Relaxed structures from a DFT study of the reaction Zn (adatom) + Ga (top layer) → Zn (top layer) + Ga (adatom) (an adatom's exchange into the top layer) on clean GaSb(110)

They can include metastable forms and reference structures, such as a clean host or a free molecule. Learned potentials proposed many of the starting structures, and made any amorphous part.

A slab (Ga30H12Sb30Zn), relaxed in r2SCAN+rVV10 with the first 24 atoms held:
73
Lattice="12.9505 0 0 0 12.2098 0 0 0 22.5" pbc="T T F"
H 2.158 3.586 6
H 6.475 3.586 6
H 10.792 3.586 6
H 2.158 9.691 6
H 6.475 9.691 6
H 10.792 9.691 6
H 0 0.906 6.122
H 4.317 0.906 6.122
H 8.634 0.906 6.122
H 0 7.011 6.122
H 4.317 7.011 6.122
H 8.634 7.011 6.122
Ga 0 0 7.404
Ga 4.317 0 7.404
Ga 8.634 0 7.404
Sb 2.158 4.579 7.404
Sb 6.475 4.579 7.404
Sb 10.792 4.579 7.404
Ga 0 6.105 7.404
Ga 4.317 6.105 7.404
Ga 8.634 6.105 7.404
Sb 2.158 10.684 7.404
Sb 6.475 10.684 7.404
Sb 10.792 10.684 7.404
Ga 2.155 2.971 9.516
Ga 6.478 2.971 9.516
Ga 10.792 2.981 9.526
Ga 2.146 9.072 9.518
Ga 6.487 9.072 9.518
Ga 10.792 9.085 9.526
Sb 4.317 1.448 9.557
Sb 8.64 1.443 9.583
Sb 12.944 1.443 9.583
Sb 8.642 7.549 9.579
Sb 12.942 7.549 9.578
Sb 4.317 7.564 9.567
Ga 4.316 12.051 11.621
Sb 2.16 4.501 11.69
Sb 6.473 4.501 11.69
Sb 10.792 4.493 11.721
Ga 0.003 6.029 11.724
Ga 4.316 6.043 11.705
Ga 8.629 6.029 11.724
Sb 2.137 10.564 11.712
Sb 6.495 10.564 11.712
Sb 10.792 10.55 11.743
Ga 8.642 12.108 11.713
Ga 12.941 12.108 11.713
Sb 4.316 1.356 13.737
Ga 2.215 2.948 13.841
Ga 6.419 2.948 13.842
Sb 4.317 7.658 13.827
Sb 0.013 1.454 13.858
Sb 8.62 1.454 13.858
Ga 10.792 2.97 13.907
Sb 0.043 7.55 13.906
Sb 8.59 7.55 13.906
Ga 10.792 9.055 13.984
Ga 2.156 9.202 14.021
Ga 6.477 9.201 14.02
Ga 4.316 5.653 15.462
Ga 8.652 5.498 15.554
Ga 12.929 5.498 15.554
Ga 0.012 11.677 15.57
Ga 8.621 11.677 15.57
Ga 4.317 12.093 15.943
Sb 2.255 4.241 16.216
Sb 6.377 4.241 16.216
Sb 10.791 4.174 16.312
Sb 10.792 10.388 16.295
Sb 2.208 10.497 16.348
Sb 6.425 10.496 16.347
Zn 4.317 2.157 16.922

A slab (Ga30H12Sb30Zn), relaxed in r2SCAN+rVV10 with the first 24 atoms held:
73
Lattice="12.9505 0 0 0 12.2098 0 0 0 22.5" pbc="T T F"
H 2.158 3.586 6
H 6.475 3.586 6
H 10.792 3.586 6
H 2.158 9.691 6
H 6.475 9.691 6
H 10.792 9.691 6
H 0 0.906 6.122
H 4.317 0.906 6.122
H 8.634 0.906 6.122
H 0 7.011 6.122
H 4.317 7.011 6.122
H 8.634 7.011 6.122
Ga 0 0 7.404
Ga 4.317 0 7.404
Ga 8.634 0 7.404
Sb 2.158 4.579 7.404
Sb 6.475 4.579 7.404
Sb 10.792 4.579 7.404
Ga 0 6.105 7.404
Ga 4.317 6.105 7.404
Ga 8.634 6.105 7.404
Sb 2.158 10.684 7.404
Sb 6.475 10.684 7.404
Sb 10.792 10.684 7.404
Ga 2.149 2.971 9.522
Ga 6.484 2.969 9.518
Ga 10.794 2.976 9.522
Ga 2.158 9.075 9.517
Ga 6.474 9.073 9.511
Ga 10.796 9.081 9.524
Sb 8.641 1.448 9.572
Sb 12.947 1.444 9.579
Sb 4.316 1.457 9.57
Sb 4.317 7.549 9.562
Sb 12.948 7.547 9.581
Sb 8.638 7.551 9.582
Ga 4.314 5.962 11.643
Sb 2.143 4.463 11.72
Sb 6.487 4.458 11.711
Sb 10.787 4.452 11.732
Ga 8.637 6 11.71
Ga 12.942 6.001 11.71
Sb 2.161 10.593 11.7
Sb 6.475 10.614 11.675
Sb 10.805 10.594 11.717
Ga 0.015 12.137 11.728
Ga 4.307 12.142 11.708
Ga 8.644 12.123 11.705
Sb 4.305 1.531 13.84
Sb 4.303 7.469 13.769
Ga 6.415 9.053 13.813
Sb 8.6 1.44 13.876
Sb 0.04 1.472 13.895
Sb 0.011 7.558 13.852
Sb 8.618 7.559 13.859
Ga 2.2 9.064 13.878
Ga 10.789 9.074 13.908
Ga 10.79 2.961 13.966
Ga 2.167 3.109 14.036
Ga 6.477 3.062 13.997
Ga 8.702 11.621 15.541
Ga 12.945 11.638 15.531
Ga 4.221 11.728 15.477
Ga 0.043 5.582 15.575
Ga 8.646 5.554 15.553
Ga 4.37 5.964 15.959
Sb 6.384 10.407 16.161
Sb 6.464 4.34 16.314
Sb 10.82 4.283 16.283
Sb 2.173 10.326 16.257
Sb 10.815 10.299 16.303
Sb 2.237 4.403 16.373
Zn 5.008 8.117 16.951

A slab (Ga30H12Sb30Zn), relaxed in r2SCAN+rVV10 with the first 24 atoms held:
73
Lattice="12.9505 0 0 0 12.2098 0 0 0 22.5" pbc="T T F"
H 2.158 3.586 6
H 6.475 3.586 6
H 10.792 3.586 6
H 2.158 9.691 6
H 6.475 9.691 6
H 10.792 9.691 6
H 0 0.906 6.122
H 4.317 0.906 6.122
H 8.634 0.906 6.122
H 0 7.011 6.122
H 4.317 7.011 6.122
H 8.634 7.011 6.122
Ga 0 0 7.404
Ga 4.317 0 7.404
Ga 8.634 0 7.404
Sb 2.158 4.579 7.404
Sb 6.475 4.579 7.404
Sb 10.792 4.579 7.404
Ga 0 6.105 7.404
Ga 4.317 6.105 7.404
Ga 8.634 6.105 7.404
Sb 2.158 10.684 7.404
Sb 6.475 10.684 7.404
Sb 10.792 10.684 7.404
Ga 2.164 2.958 9.502
Ga 6.471 2.966 9.516
Ga 10.791 2.962 9.513
Ga 2.16 9.08 9.519
Ga 6.479 9.091 9.531
Ga 10.786 9.087 9.524
Sb 0.001 1.442 9.583
Sb 4.318 1.435 9.59
Sb 8.631 1.447 9.57
Sb 8.632 7.547 9.581
Sb 4.324 7.56 9.565
Sb 12.943 7.563 9.563
Sb 2.154 4.526 11.641
Sb 10.791 4.44 11.715
Sb 6.474 4.453 11.715
Ga 4.344 6.018 11.686
Ga 8.637 5.982 11.699
Ga 12.916 6.009 11.673
Sb 2.167 10.572 11.713
Sb 6.476 10.598 11.725
Sb 10.783 10.599 11.715
Ga 0.015 12.104 11.715
Ga 4.307 12.129 11.748
Ga 8.626 12.137 11.708
Sb 8.625 7.545 13.827
Sb 4.348 7.597 13.803
Sb 12.932 7.574 13.793
Sb 4.296 1.44 13.932
Sb 8.622 1.448 13.878
Sb 0.036 1.451 13.89
Ga 2.193 3.09 13.851
Ga 2.154 9.078 13.92
Ga 10.768 9.095 13.917
Ga 6.456 2.998 13.964
Ga 10.792 2.985 13.97
Ga 6.506 9.135 13.961
Ga 4.377 5.622 15.489
Ga 8.64 5.572 15.534
Ga 12.91 5.609 15.494
Ga 8.585 11.634 15.544
Ga 12.923 11.552 15.526
Zn 4.348 11.567 15.57
Sb 2.172 4.395 16.227
Ga 2.21 1.191 16.269
Sb 6.48 4.294 16.305
Sb 10.799 4.286 16.305
Sb 2.147 10.264 16.277
Sb 6.482 10.324 16.32
Sb 10.745 10.342 16.279
